Relaxed point defects in KNbSe2 (Cm)

Each is one defect in a periodic cell, named by the atoms that it adds and removes. Nearby atoms may have rearranged, and its site needn't be the most stable one. Unless it was free, the lattice is the bulk crystal's, which may come from another functional.

Nb in place of one Se atom (K12Nb13Se23, charge +3), loosely relaxed in r2SCAN+rVV10:
48
Lattice="-5.4053 -5.6256 7.7549 -5.4053 5.6256 7.7549 -7.5736 -5.6256 -7.7542" pbc="T T T"
K -8.515 -3.715 -3.798
Se -10.797 -3.666 -1.593
Se -7.421 -1.911 -1.58
Se -10.769 -7.54 -1.536
Se -7.554 -5.572 -1.386
Nb -5.891 -3.884 -0.169
Nb -12.877 -7.153 -0.044
Nb -10.129 -5.571 -0.031
Nb -12.827 -4.044 -0.032
Nb -9.475 -1.63 -0.003
Nb -3.407 -1.42 0.205
Se -8.624 -3.735 1.34
Se -11.886 -9.352 1.364
Se -8.673 -7.492 1.371
Se -11.939 -1.85 1.354
Se -5.511 -1.865 1.541
Se -11.926 -5.637 1.76
Se -8.713 0.01 1.794
Se -2.144 0.07 1.849
K -7.389 2.045 3.576
K -10.793 -3.643 3.688
K -10.706 -7.633 3.845
K -7.612 -1.975 3.821
K -13.983 -1.935 3.847
K -14.151 -5.639 3.915
K -7.795 -5.59 3.891
K -4.226 -3.701 3.85
K -10.945 -0.002 3.919
K -4.441 -0.007 3.951
Se -6.407 -3.68 6.122
Se -9.724 -2.078 6.122
Se -12.928 -3.698 6.157
Se -6.742 0.015 6.19
Se -16.313 -5.645 6.252
Se -9.884 -5.528 6.26
Se -6.618 3.731 6.307
Nb -8.636 1.889 6.715
Nb -14.919 -4.042 7.728
Nb -8.346 -3.985 7.733
Nb -12.299 -5.603 7.757
Nb -5.78 -5.52 7.773
Nb -11.671 -1.735 7.752
Nb -9.057 -0.421 7.863
Se -7.611 1.859 9.074
Se -10.742 -3.779 9.153
Se -7.489 -1.967 9.302
Se -10.969 0.039 9.508
K -9.747 -1.892 11.621

Nb in place of one Se atom (K12Nb13Se23, charge +5), loosely relaxed in r2SCAN+rVV10:
48
Lattice="-5.4053 -5.6256 7.7549 -5.4053 5.6256 7.7549 -7.5736 -5.6256 -7.7542" pbc="T T T"
K -8.661 -3.682 -3.88
Se -7.494 -5.692 -1.631
Se -10.939 -3.47 -1.562
Se -7.599 -2.077 -1.467
Se -10.717 -7.516 -1.282
Nb -9.676 -1.423 -0.08
Nb -10.46 -5.304 -0.012
Nb -6.13 -4.209 -0.036
Nb -3.077 -1.48 -0.014
Nb -6.839 -0.223 0.038
Nb -0.249 0.028 0.077
Nb -8.479 -6.932 0.412
Se -11.84 -1.895 1.402
Se -5.4 -1.941 1.418
Se -11.917 -9.304 1.532
Se -8.569 -4.454 1.537
Se -8.613 0.043 1.836
Se -2.13 -0.001 1.808
Se -12.084 -5.511 1.871
K -7.498 -2.136 3.695
K -7.496 2.132 3.767
K -10.77 -7.521 3.854
K -10.789 -3.608 3.918
K -4.281 -3.539 3.904
K -13.947 -2.034 3.885
K -10.832 0.014 3.879
K -4.366 -0.019 3.892
K -14.186 -5.62 4.02
K -7.448 -5.604 4.175
Se -6.62 0.046 6.021
Se -16.422 -5.593 6.108
Se -9.398 -1.93 6.147
Se -9.883 -5.61 6.194
Se -9.605 1.965 6.176
Se -6.395 -3.635 6.338
Se -6.431 3.719 6.287
Se -12.979 -3.617 6.649
Nb -11.37 -1.644 7.657
Nb -8.811 0.067 7.737
Nb -5.551 1.569 7.746
Nb -8.523 -4.084 7.765
Nb -5.45 -1.393 7.763
Nb -15.227 -4.168 7.856
Se -10.791 -3.831 9.178
Se -7.553 -1.857 9.209
Se -7.62 1.935 9.251
Se -10.693 -0.05 9.557
K -9.696 -2.018 11.507

Nb in place of one Se atom (K12Nb13Se23, charge -1, atomic moments summing to 1.5 μB), relaxed in r2SCAN+rVV10:
48
Lattice="-5.4053 -5.6256 7.7549 -5.4053 5.6256 7.7549 -7.5736 -5.6256 -7.7542" pbc="T T T"
K -8.478 -3.714 -3.814
Se -10.8 -3.683 -1.607
Se -7.439 -1.91 -1.564
Se -10.79 -7.555 -1.511
Se -7.583 -5.554 -1.47
Nb -5.91 -3.921 -0.166
Nb -12.897 -7.099 -0.008
Nb -10.161 -5.546 -0.003
Nb -12.808 -4.106 -0.023
Nb -9.497 -1.555 -0.002
Nb -3.32 -1.424 0.163
Se -8.666 -7.474 1.349
Se -11.894 -9.378 1.361
Se -8.69 -3.711 1.385
Se -11.929 -1.854 1.366
Se -5.494 -1.837 1.528
Se -11.931 -5.639 1.823
Se -8.692 0.012 1.816
Se -2.183 0.068 1.886
K -7.371 2.051 3.57
K -10.81 -3.63 3.743
K -4.228 -3.653 3.834
K -7.585 -1.992 3.811
K -13.992 -1.936 3.828
K -10.68 -7.68 3.862
K -14.156 -5.624 3.918
K -7.769 -5.617 3.885
K -4.457 -0.004 3.938
K -10.88 0.024 3.951
Se -6.414 -3.695 6.142
Se -9.681 -2.058 6.145
Se -6.716 0.018 6.147
Se -16.329 -5.666 6.193
Se -9.886 -5.561 6.228
Se -12.937 -3.668 6.171
Se -6.614 3.68 6.256
Nb -8.813 1.852 6.605
Nb -14.948 -4.099 7.723
Nb -11.64 -1.584 7.733
Nb -12.308 -5.59 7.756
Nb -5.849 -5.578 7.768
Nb -8.387 -4.018 7.751
Nb -8.979 -0.402 7.917
Se -10.75 -3.745 9.133
Se -7.604 1.846 9.086
Se -7.436 -1.993 9.346
Se -10.883 0.065 9.563
K -9.736 -1.937 11.589

Nb in place of one Se atom (K12Nb13Se23, charge +2, atomic moments summing to 0.9 μB), loosely relaxed in r2SCAN+rVV10:
48
Lattice="-5.4053 -5.6256 7.7549 -5.4053 5.6256 7.7549 -7.5736 -5.6256 -7.7542" pbc="T T T"
K -8.511 -3.731 -3.799
Se -10.794 -3.68 -1.587
Se -7.43 -1.903 -1.57
Se -10.775 -7.547 -1.514
Se -7.553 -5.558 -1.441
Nb -5.906 -3.873 -0.166
Nb -12.902 -7.127 -0.035
Nb -10.141 -5.564 -0.013
Nb -12.845 -4.075 -0.04
Nb -9.484 -1.578 -0.002
Nb -3.402 -1.436 0.165
Se -11.894 -9.366 1.349
Se -8.644 -3.733 1.346
Se -8.675 -7.485 1.364
Se -11.942 -1.86 1.352
Se -5.499 -1.855 1.55
Se -11.933 -5.628 1.781
Se -8.689 0.016 1.806
Se -2.184 0.047 1.857
K -7.375 2.063 3.563
K -10.785 -3.626 3.713
K -10.71 -7.636 3.845
K -13.992 -1.954 3.837
K -7.612 -1.999 3.814
K -14.145 -5.627 3.929
K -7.781 -5.596 3.881
K -4.21 -3.682 3.859
K -10.945 -0.009 3.88
K -4.45 -0.002 3.954
Se -6.405 -3.686 6.129
Se -16.322 -5.665 6.224
Se -12.93 -3.685 6.185
Se -9.699 -2.031 6.152
Se -6.738 0.01 6.16
Se -9.879 -5.511 6.251
Se -6.633 3.697 6.297
Nb -8.697 1.848 6.664
Nb -14.939 -4.082 7.724
Nb -8.339 -3.974 7.749
Nb -11.68 -1.642 7.744
Nb -12.275 -5.606 7.768
Nb -5.816 -5.549 7.769
Nb -8.978 -0.42 7.93
Se -7.621 1.839 9.05
Se -10.746 -3.751 9.128
Se -7.439 -1.991 9.347
Se -10.914 0.051 9.535
K -9.739 -1.923 11.62

Nb in place of one Se atom (K12Nb13Se23, charge -2, atomic moments summing to 0.7 μB), loosely relaxed in r2SCAN+rVV10:
48
Lattice="-5.4053 -5.6256 7.7549 -5.4053 5.6256 7.7549 -7.5736 -5.6256 -7.7542" pbc="T T T"
K -8.479 -3.713 -3.812
Se -10.802 -3.687 -1.607
Se -7.434 -1.918 -1.571
Se -10.791 -7.56 -1.508
Se -7.593 -5.554 -1.468
Nb -5.89 -3.93 -0.192
Nb -12.904 -7.104 -0.004
Nb -10.168 -5.549 0.005
Nb -12.804 -4.117 -0.017
Nb -9.49 -1.529 0.008
Nb -3.299 -1.417 0.158
Se -8.662 -7.475 1.347
Se -11.895 -9.383 1.373
Se -8.718 -3.715 1.404
Se -11.93 -1.853 1.368
Se -5.494 -1.844 1.509
Se -11.935 -5.651 1.831
Se -8.699 0.014 1.857
Se -2.181 0.079 1.884
K -7.366 2.062 3.573
K -4.225 -3.653 3.824
K -10.831 -3.636 3.751
K -7.574 -2.002 3.799
K -13.998 -1.928 3.824
K -10.676 -7.68 3.867
K -14.15 -5.621 3.945
K -7.77 -5.618 3.886
K -4.462 -0.01 3.928
K -10.885 0.018 3.968
Se -6.411 -3.693 6.137
Se -9.666 -2.071 6.129
Se -6.717 0.018 6.14
Se -16.345 -5.669 6.179
Se -9.894 -5.563 6.239
Se -12.931 -3.646 6.165
Se -6.607 3.682 6.24
Nb -8.807 1.861 6.604
Nb -14.942 -4.129 7.731
Nb -8.385 -4 7.748
Nb -11.623 -1.579 7.713
Nb -12.342 -5.59 7.769
Nb -5.844 -5.575 7.765
Nb -8.972 -0.4 7.896
Se -10.758 -3.736 9.129
Se -7.597 1.846 9.096
Se -7.442 -1.986 9.353
Se -10.878 0.066 9.556
K -9.73 -1.937 11.584

Se in place of one K atom (K11Nb12Se25, charge +1), loosely relaxed in r2SCAN+rVV10:
48
Lattice="-5.4053 -5.6256 7.7549 -5.4053 5.6256 7.7549 -7.5736 -5.6256 -7.7542" pbc="T T T"
K -8.664 -3.675 -3.762
Se -10.815 -7.502 -1.629
Se -7.635 -5.642 -1.537
Se -10.796 -3.605 -1.393
Se -7.448 -1.979 -1.391
Nb -10.089 -5.679 -0.059
Nb -9.51 -1.471 0.003
Nb -6.33 -4.133 0.072
Nb -3.016 -1.533 0.059
Nb -0.403 -0.064 0.065
Se -11.783 -9.154 1.216
Se -8.597 -7.447 1.227
Se -8.649 -3.761 1.401
Se -11.903 -1.845 1.421
Se -5.386 -1.88 1.464
Se -11.863 -5.562 1.691
Se -8.673 0.08 1.821
Se -2.168 0.01 1.882
Se -11.271 -8.286 3.408
K -7.837 -5.705 3.837
K -10.689 -3.752 3.809
K -13.97 -2.004 3.847
K -7.483 -1.987 3.77
K -7.947 2.221 3.829
K -4.288 -3.678 3.856
K -10.9 -0.037 3.942
K -4.479 0.082 3.879
K -13.883 -5.832 3.956
Se -6.693 0.114 6.034
Se -12.789 -3.711 6.14
Se -9.841 -5.719 6.242
Se -16.271 -5.575 6.211
Se -9.602 -1.98 6.17
Se -6.458 3.728 6.178
Se -6.47 -3.701 6.292
Se -9.711 1.949 6.405
Nb -5.337 -1.37 7.624
Nb -14.806 -4.031 7.67
Nb -11.58 -1.573 7.71
Nb -5.446 1.584 7.718
Nb -12.252 -5.584 7.804
Nb -8.542 -4.148 7.78
Nb -8.904 -0.105 7.777
Se -10.826 -3.714 9.237
Se -7.492 -1.882 9.193
Se -7.547 1.831 9.26
Se -10.77 -0.041 9.582
K -9.623 -1.973 11.632

Se in place of one K atom (K11Nb12Se25, charge +3), loosely relaxed in r2SCAN+rVV10:
48
Lattice="-5.4053 -5.6256 7.7549 -5.4053 5.6256 7.7549 -7.5736 -5.6256 -7.7542" pbc="T T T"
K -8.339 -3.51 -3.967
Se -10.802 -7.552 -1.569
Se -7.661 -5.517 -1.605
Se -4.514 -3.44 -1.607
Se -10.785 -3.649 -1.539
Se -7.55 -1.91 -1.191
Nb -10.078 -5.595 -0.061
Nb -12.908 -4.141 -0.056
Nb -6.32 -4.043 0.048
Nb -9.851 -1.511 0.022
Nb -3.141 -2.169 0.089
Se -11.811 -9.308 1.246
Se -8.688 -7.523 1.244
Se -8.703 -3.792 1.391
Se -11.918 -1.902 1.49
Se -5.438 -1.853 1.471
Se -11.843 -5.73 1.706
Se -2.121 -0.084 1.658
Se -8.686 -0.014 1.765
K -4.297 -3.639 3.804
K -7.611 -2.03 3.82
K -7.666 2.096 3.783
K -7.921 -5.844 3.873
K -10.683 -3.892 3.927
K -14.011 -1.893 3.894
K -10.885 0.072 3.901
K -4.374 0.055 3.85
Se -10.632 -7.949 4.037
K -13.841 -5.85 4.01
Se -16.32 -5.637 6.026
Se -12.894 -3.657 6.144
Se -6.402 -3.742 6.118
Se -6.68 0.058 6.056
Se -9.685 -1.853 6.347
Se -6.469 3.689 6.325
Se -9.768 -5.631 6.528
Nb -14.967 -4.132 7.595
Nb -5.369 -1.497 7.637
Nb -8.303 -3.958 7.748
Nb -8.832 0.318 7.743
Nb -5.488 -5.506 7.801
Nb -12.207 -5.432 7.819
Nb -11.874 -1.472 7.758
Se -7.577 -1.795 9.137
Se -10.802 -3.681 9.177
Se -7.433 1.719 9.415
Se -10.755 -0.027 9.525
K -9.715 -2.012 11.585

Se in place of one K atom (K11Nb12Se25, charge -1), relaxed in r2SCAN+rVV10:
48
Lattice="-5.4053 -5.6256 7.7549 -5.4053 5.6256 7.7549 -7.5736 -5.6256 -7.7542" pbc="T T T"
K -8.63 -3.653 -3.849
Se -10.767 -7.499 -1.636
Se -7.65 -5.617 -1.582
Se -10.758 -3.595 -1.547
Se -7.458 -1.971 -1.411
Nb -12.814 -7.027 -0.11
Nb -10.133 -5.58 -0.077
Nb -12.811 -4.047 -0.05
Nb -9.501 -1.481 0.012
Nb -6.328 -4.129 0.051
Nb -3.002 -1.553 0.068
Nb -6.86 0.029 0.05
Nb -0.428 -0.032 0.06
Se -11.775 -9.177 1.243
Se -8.647 -7.461 1.27
Se -8.666 -3.741 1.434
Se -11.888 -1.842 1.434
Se -5.391 -1.879 1.473
Se -11.89 -5.601 1.725
Se -8.665 0.077 1.831
Se -2.175 -0.009 1.899
Se -11.194 -8.393 3.46
K -7.908 -5.743 3.831
K -10.71 -3.77 3.829
K -4.251 -3.684 3.824
K -13.962 -2.023 3.825
K -7.493 -1.969 3.818
K -7.866 2.188 3.828
K -13.938 -5.844 3.937
K -4.497 0.078 3.884
K -10.861 -0.108 3.977
Se -12.816 -3.73 6.134
Se -6.659 0.12 6.119
Se -16.28 -5.591 6.212
Se -6.442 -3.703 6.248
Se -9.637 -1.966 6.24
Se -6.445 3.746 6.185
Se -9.822 -5.692 6.282
Se -9.714 1.975 6.351
Nb -14.811 -4.052 7.674
Nb -11.693 -1.519 7.744
Nb -8.459 -4.129 7.792
Nb -9.071 -0.01 7.808
Se -10.818 -3.723 9.21
Se -7.522 -1.865 9.157
Se -7.534 1.834 9.222
Se -10.887 -0.032 9.63
K -9.648 -1.955 11.57

Se in place of one K atom (K11Nb12Se25, charge -3), relaxed in r2SCAN+rVV10:
48
Lattice="-5.4053 -5.6256 7.7549 -5.4053 5.6256 7.7549 -7.5736 -5.6256 -7.7542" pbc="T T T"
K -8.227 -3.883 -3.934
Se -10.678 -7.495 -1.618
Se -10.677 -3.755 -1.617
Se -7.462 -1.98 -1.571
Se -7.539 -5.634 -1.389
Nb -9.553 -1.504 -0.159
Nb -12.729 -7.15 -0.038
Nb -12.731 -4.102 -0.046
Nb -3.09 -1.498 0.013
Nb -10.11 -5.628 0.055
Nb -6.275 -4.13 0.2
Se -11.891 -9.398 1.188
Se -11.894 -1.859 1.177
Se -8.705 -7.555 1.432
Se -8.697 -3.695 1.44
Se -5.478 -1.8 1.495
Se -8.827 0.005 1.67
Se -2.151 0.004 1.809
Se -11.859 -5.63 1.86
K -10.77 -7.97 3.799
K -4.235 -3.516 3.811
K -10.78 -3.291 3.786
K -13.624 -1.737 3.805
K -14.116 -5.626 3.891
K -7.827 -5.628 3.855
K -7.805 -1.795 3.871
Se -10.821 -0.009 3.872
K -4.412 -0.003 3.902
K -7.806 1.795 3.873
Se -16.371 -5.622 6.018
Se -6.524 -3.653 6.128
Se -6.524 3.649 6.125
Se -9.871 -5.629 6.152
Se -12.875 -3.64 6.174
Se -6.58 -0.007 6.22
Se -9.693 -1.9 6.427
Se -9.688 1.904 6.447
Nb -5.851 -5.627 7.641
Nb -14.962 -4.109 7.596
Nb -12.327 -5.615 7.686
Nb -8.501 -4.126 7.761
Nb -11.668 -1.507 7.958
Nb -9.055 -0.007 7.995
Se -7.478 -1.94 9.244
Se -7.467 1.941 9.241
Se -10.869 -3.821 9.256
Se -10.831 -0.004 9.831
K -9.632 -2.103 11.574

Se in place of one K atom (K11Nb12Se25, charge -2, atomic moments summing to 0.7 μB), relaxed in r2SCAN+rVV10:
48
Lattice="-5.4053 -5.6256 7.7549 -5.4053 5.6256 7.7549 -7.5736 -5.6256 -7.7542" pbc="T T T"
K -8.242 -3.862 -3.932
Se -10.69 -7.505 -1.613
Se -10.692 -3.749 -1.612
Se -7.468 -1.957 -1.57
Se -7.579 -5.628 -1.387
Nb -9.558 -1.528 -0.148
Nb -12.736 -7.149 -0.03
Nb -10.121 -5.628 0.042
Nb -12.738 -4.105 -0.033
Nb -3.076 -1.502 0.015
Nb -6.271 -4.112 0.171
Se -11.889 -9.387 1.198
Se -11.893 -1.866 1.192
Se -8.697 -7.551 1.423
Se -8.687 -3.702 1.426
Se -5.466 -1.809 1.487
Se -8.863 0.006 1.684
Se -2.142 0.002 1.814
Se -11.861 -5.63 1.86
K -10.764 -7.94 3.8
K -4.244 -3.535 3.814
K -10.769 -3.314 3.788
K -13.638 -1.755 3.813
K -14.12 -5.627 3.883
K -7.822 -5.627 3.85
K -7.779 -1.805 3.865
Se -10.818 -0.003 3.883
K -4.41 -0.005 3.9
K -7.787 1.803 3.873
Se -16.354 -5.627 6.044
Se -6.523 -3.664 6.134
Se -6.521 3.664 6.131
Se -9.873 -5.627 6.18
Se -12.876 -3.663 6.176
Se -6.576 -0.007 6.218
Se -9.67 -1.93 6.427
Se -9.67 1.931 6.438
Nb -14.965 -4.089 7.602
Nb -12.341 -5.617 7.724
Nb -5.847 -5.626 7.651
Nb -8.488 -4.12 7.77
Nb -11.672 -1.524 7.923
Nb -9.034 -0.004 7.959
Se -10.873 -3.815 9.249
Se -7.485 -1.931 9.239
Se -7.478 1.931 9.239
Se -10.828 -0.006 9.777
K -9.64 -2.09 11.57

Se in place of one Nb atom (K12Nb11Se25, charge +1), loosely relaxed in r2SCAN+rVV10:
48
Lattice="-5.4053 -5.6256 7.7549 -5.4053 5.6256 7.7549 -7.5736 -5.6256 -7.7542" pbc="T T T"
K -8.623 -3.618 -3.979
Se -7.463 -2.033 -1.567
Se -10.726 -7.578 -1.537
Se -10.729 -3.686 -1.548
Se -7.678 -5.564 -1.224
Nb -3.068 -1.516 -0.052
Nb -12.766 -7.113 -0.031
Nb -10.107 -5.623 0.032
Nb -12.761 -4.111 -0.02
Nb -6.112 -3.914 0.014
Nb -9.7 -1.576 0.094
Se -7.57 -0.257 0.31
Se -11.895 -9.345 1.379
Se -8.612 -7.56 1.374
Se -8.625 -3.714 1.423
Se -11.964 -1.884 1.424
Se -5.219 -1.983 1.461
Se -2.193 0.06 1.729
Se -11.905 -5.628 1.83
Se -9.142 0.102 2.146
K -14.106 -1.928 3.747
K -7.428 -1.926 3.723
K -10.671 -7.608 3.801
K -4.221 -3.754 3.833
K -10.754 -3.658 3.814
K -7.411 2.02 3.798
K -7.651 -5.602 3.866
K -4.374 -0.02 3.895
K -14.057 -5.58 3.965
K -11.281 -0.024 4.134
Se -12.928 -3.466 6.145
Se -9.603 -1.92 6.058
Se -6.544 0.01 6.143
Se -9.589 1.902 6.145
Se -16.285 -5.654 6.165
Se -9.757 -5.606 6.163
Se -6.39 -3.636 6.198
Se -6.383 3.712 6.226
Nb -5.756 -5.569 7.739
Nb -8.501 -3.992 7.684
Nb -11.539 -1.846 7.725
Nb -8.988 -0.076 7.694
Nb -14.998 -4.129 7.758
Se -7.532 -1.81 9.14
Se -7.537 1.843 9.079
Se -10.681 -3.7 9.219
Se -10.858 -0.06 9.481
K -9.614 -1.932 11.592

Se in place of one Nb atom (K12Nb11Se25, charge +3), loosely relaxed in r2SCAN+rVV10:
48
Lattice="-5.4053 -5.6256 7.7549 -5.4053 5.6256 7.7549 -7.5736 -5.6256 -7.7542" pbc="T T T"
K -8.622 -3.597 -3.836
Se -10.819 -7.536 -1.557
Se -7.647 -5.627 -1.602
Se -10.821 -3.706 -1.526
Se -7.618 -1.914 -1.328
Nb -12.862 -7.099 -0.035
Nb -10.107 -5.634 0.038
Nb -12.9 -4.143 -0.029
Nb -6.335 -4.082 -0.029
Nb -2.834 -1.621 -0.007
Nb -9.941 -1.55 0
Se -6.416 -0.004 0.062
Se -5.262 -1.91 1.347
Se -8.722 -7.516 1.374
Se -8.716 -3.728 1.381
Se -11.954 -9.348 1.504
Se -11.956 -1.909 1.489
Se -8.605 0.01 1.517
Se -11.924 -5.622 1.801
Se -2.037 -0.009 1.782
K -7.517 -1.971 3.738
K -7.523 1.993 3.737
K -7.726 -5.617 3.818
K -4.269 -3.64 3.774
K -10.813 -7.563 3.925
K -10.817 -3.698 3.933
K -14.015 -2.029 3.919
K -10.788 -0.008 3.896
K -4.389 0.002 3.865
K -14.095 -5.632 3.966
Se -16.377 -5.615 6.044
Se -6.647 -0.004 6.132
Se -6.345 3.687 6.149
Se -6.354 -3.685 6.165
Se -9.647 -1.968 6.219
Se -9.656 1.955 6.215
Se -9.676 -5.64 6.27
Se -13.024 -3.71 6.426
Nb -5.564 -5.631 7.722
Nb -8.254 -4.024 7.75
Nb -11.732 -1.551 7.72
Nb -9.083 0 7.742
Nb -15.349 -4.06 7.755
Se -10.671 -3.723 9.108
Se -7.561 -1.848 9.171
Se -7.56 1.838 9.192
Se -10.882 -0.01 9.551
K -9.642 -1.99 11.532

Se in place of one Nb atom (K12Nb11Se25, charge -1), loosely relaxed in r2SCAN+rVV10:
48
Lattice="-5.4053 -5.6256 7.7549 -5.4053 5.6256 7.7549 -7.5736 -5.6256 -7.7542" pbc="T T T"
K -8.615 -3.633 -3.988
Se -10.747 -7.545 -1.551
Se -7.486 -2.062 -1.554
Se -10.738 -3.68 -1.542
Se -7.721 -5.61 -1.323
Nb -12.773 -7.117 -0.027
Nb -10.131 -5.62 0.032
Nb -12.773 -4.121 -0.018
Nb -6.138 -3.999 0.005
Nb -3.056 -1.517 -0.047
Nb -9.671 -1.542 0.083
Se -7.551 -0.179 0.288
Se -11.893 -9.358 1.365
Se -8.621 -7.532 1.392
Se -8.623 -3.72 1.421
Se -11.95 -1.892 1.427
Se -5.212 -1.978 1.463
Se -11.919 -5.628 1.842
Se -2.184 0.03 1.762
Se -9.134 0.076 2.167
K -7.426 -1.946 3.733
K -10.703 -7.624 3.792
K -4.196 -3.707 3.85
K -10.747 -3.647 3.843
K -14.091 -1.924 3.76
K -7.406 2.006 3.761
K -7.628 -5.615 3.85
K -4.412 0.015 3.852
K -14.075 -5.613 3.981
K -11.259 -0.027 4.138
Se -9.736 -5.636 6.116
Se -12.955 -3.496 6.115
Se -9.606 -1.898 6.123
Se -6.552 0.008 6.147
Se -9.611 1.906 6.127
Se -16.307 -5.641 6.17
Se -6.405 -3.659 6.197
Se -6.385 3.674 6.195
Nb -5.774 -5.626 7.729
Nb -8.485 -4.095 7.695
Nb -14.957 -4.13 7.757
Nb -11.553 -1.624 7.75
Nb -9.016 0.005 7.751
Se -7.518 -1.855 9.12
Se -7.517 1.855 9.129
Se -10.674 -3.673 9.178
Se -10.788 -0.006 9.567
K -9.576 -1.946 11.561

Se in place of one Nb atom (K12Nb11Se25, charge -3), relaxed in r2SCAN+rVV10:
48
Lattice="-5.4053 -5.6256 7.7549 -5.4053 5.6256 7.7549 -7.5736 -5.6256 -7.7542" pbc="T T T"
K -8.674 -3.663 -4.068
Se -7.51 -2.261 -1.651
Se -10.742 -7.527 -1.558
Se -10.737 -3.702 -1.551
Se -7.75 -5.619 -1.335
Nb -3.089 -1.517 -0.05
Nb -12.749 -7.133 -0.014
Nb -10.141 -5.618 0.049
Nb -12.752 -4.109 -0.011
Nb -6.175 -4.08 0.02
Nb -9.465 -1.482 0.046
Se -7.44 -0.015 0.05
Se -11.907 -9.37 1.366
Se -8.621 -7.506 1.432
Se -8.617 -3.744 1.445
Se -11.917 -1.882 1.364
Se -5.233 -1.983 1.459
Se -2.217 0.005 1.765
Se -11.936 -5.626 1.867
Se -9.165 0.001 2.232
K -14.073 -1.948 3.69
K -7.43 -1.95 3.727
K -7.438 1.96 3.729
K -10.72 -7.659 3.797
K -10.736 -3.601 3.815
K -4.443 0.009 3.845
K -7.616 -5.625 3.858
K -4.172 -3.694 3.868
K -11.335 0 4.123
K -14.018 -5.627 4.165
Se -9.757 -5.628 6.102
Se -12.935 -3.353 6.11
Se -9.628 -1.883 6.143
Se -9.635 1.891 6.146
Se -16.373 -5.627 6.242
Se -6.425 -3.653 6.183
Se -6.547 0.002 6.168
Se -6.42 3.664 6.176
Nb -5.824 -5.625 7.71
Nb -8.503 -4.101 7.703
Nb -14.871 -4.162 7.798
Nb -11.579 -1.544 7.767
Nb -9.014 0.004 7.767
Se -7.512 -1.843 9.124
Se -7.509 1.847 9.133
Se -10.651 -3.64 9.208
Se -10.743 -0.002 9.623
K -9.551 -1.929 11.61

Se in place of one Nb atom (K12Nb11Se25, charge +2, atomic moments summing to 0.8 μB), loosely relaxed in r2SCAN+rVV10:
48
Lattice="-5.4053 -5.6256 7.7549 -5.4053 5.6256 7.7549 -7.5736 -5.6256 -7.7542" pbc="T T T"
K -8.629 -3.585 -3.833
Se -10.815 -7.539 -1.56
Se -7.661 -5.626 -1.603
Se -10.812 -3.707 -1.544
Se -7.642 -1.904 -1.32
Nb -12.835 -7.098 -0.025
Nb -10.118 -5.63 0.039
Nb -12.849 -4.149 -0.021
Nb -6.339 -4.091 -0.03
Nb -2.849 -1.567 -0.032
Nb -9.985 -1.542 0.025
Se -6.439 -0.004 0.033
Se -5.26 -1.897 1.332
Se -8.725 -7.52 1.383
Se -8.718 -3.724 1.387
Se -11.971 -9.326 1.535
Se -11.976 -1.932 1.531
Se -8.711 0.004 1.558
Se -11.922 -5.628 1.821
Se -2.005 -0.005 1.77
K -7.515 -1.962 3.739
K -7.521 1.985 3.735
K -7.678 -5.618 3.804
K -4.265 -3.63 3.759
K -4.372 -0.001 3.847
K -10.811 -7.558 3.946
K -14.105 -5.625 3.948
K -14.029 -2.039 3.927
K -10.831 -0.008 3.912
K -10.819 -3.709 3.95
Se -16.374 -5.624 6.026
Se -6.616 0 6.135
Se -9.595 -5.635 6.209
Se -6.335 -3.681 6.179
Se -9.657 -1.966 6.214
Se -9.656 1.953 6.214
Se -6.327 3.685 6.165
Se -13.05 -3.721 6.439
Nb -5.485 -5.631 7.737
Nb -8.271 -4.07 7.725
Nb -11.738 -1.536 7.723
Nb -9.07 -0.004 7.743
Nb -15.393 -4.08 7.772
Se -10.67 -3.738 9.092
Se -7.561 -1.852 9.163
Se -7.557 1.847 9.171
Se -10.862 -0.004 9.548
K -9.65 -2.001 11.512

Se in place of one Nb atom (K12Nb11Se25, charge -2, atomic moments summing to 0.8 μB), loosely relaxed in r2SCAN+rVV10:
48
Lattice="-5.4053 -5.6256 7.7549 -5.4053 5.6256 7.7549 -7.5736 -5.6256 -7.7542" pbc="T T T"
K -8.656 -3.657 -4.019
Se -10.737 -3.705 -1.557
Se -7.491 -2.137 -1.622
Se -10.734 -7.553 -1.546
Se -7.736 -5.632 -1.335
Nb -12.762 -7.128 -0.02
Nb -10.135 -5.618 0.04
Nb -12.762 -4.114 -0.023
Nb -6.159 -4.043 0.003
Nb -9.535 -1.504 0.032
Nb -3.087 -1.514 -0.049
Se -7.51 0.02 0.239
Se -11.918 -9.367 1.383
Se -8.62 -7.519 1.415
Se -8.615 -3.736 1.423
Se -11.922 -1.878 1.367
Se -5.238 -1.982 1.458
Se -11.933 -5.621 1.85
Se -2.203 0.003 1.772
Se -9.137 -0.005 2.188
K -14.046 -1.958 3.731
K -7.42 -1.97 3.739
K -7.428 1.972 3.743
K -10.717 -7.626 3.797
K -10.73 -3.613 3.803
K -7.623 -5.623 3.852
K -4.176 -3.698 3.851
K -4.421 -0.001 3.857
K -14.073 -5.631 4.059
K -11.279 0.013 4.133
Se -9.751 -5.624 6.107
Se -12.915 -3.49 6.141
Se -9.615 -1.889 6.127
Se -9.622 1.901 6.134
Se -16.368 -5.626 6.21
Se -6.416 -3.659 6.186
Se -6.546 -0.001 6.154
Se -6.417 3.671 6.18
Nb -5.822 -5.623 7.714
Nb -8.494 -4.102 7.703
Nb -14.964 -4.122 7.795
Nb -11.553 -1.593 7.761
Nb -9.014 0.004 7.758
Se -7.517 -1.853 9.122
Se -7.512 1.857 9.126
Se -10.642 -3.64 9.217
Se -10.761 -0.003 9.591
K -9.562 -1.926 11.598
